Relaxed crystal structures

LuMg (Pm-3m), relaxed in PBE:
{"group": "Pm-3m", "cell": {"a": 3.725}, "sites": [["Lu", "1a", 0, 0, 0], ["Mg", "1b", 0.5, 0.5, 0.5]]}

ScMg (Pm-3m), relaxed in PBE:
{"group": "Pm-3m", "cell": {"a": 3.598}, "sites": [["Sc", "1a", 0, 0, 0], ["Mg", "1b", 0.5, 0.5, 0.5]]}

ScCd (Pm-3m), relaxed in PBE:
{"group": "Pm-3m", "cell": {"a": 3.543}, "sites": [["Sc", "1a", 0, 0, 0], ["Cd", "1b", 0.5, 0.5, 0.5]]}

YMg (Pm-3m), relaxed in PBE:
{"group": "Pm-3m", "cell": {"a": 3.803}, "sites": [["Y", "1a", 0, 0, 0], ["Mg", "1b", 0.5, 0.5, 0.5]]}

TiNb (Pm-3m), relaxed in PBE:
{"group": "Pm-3m", "cell": {"a": 3.268}, "sites": [["Ti", "1a", 0, 0, 0], ["Nb", "1b", 0.5, 0.5, 0.5]]}

SrCa (Pm-3m), relaxed in PBE:
{"group": "Pm-3m", "cell": {"a": 4.573}, "sites": [["Ca", "1a", 0, 0, 0], ["Sr", "1b", 0.5, 0.5, 0.5]]}

BaCa (Pm-3m), relaxed in PBE:
{"group": "Pm-3m", "cell": {"a": 4.724}, "sites": [["Ca", "1a", 0, 0, 0], ["Ba", "1b", 0.5, 0.5, 0.5]]}

LaMg (Pm-3m), relaxed in PBE:
{"group": "Pm-3m", "cell": {"a": 3.967}, "sites": [["La", "1a", 0, 0, 0], ["Mg", "1b", 0.5, 0.5, 0.5]]}

BaMg (Pm-3m), relaxed in PBE:
{"group": "Pm-3m", "cell": {"a": 4.361}, "sites": [["Mg", "1a", 0, 0, 0], ["Ba", "1b", 0.5, 0.5, 0.5]]}
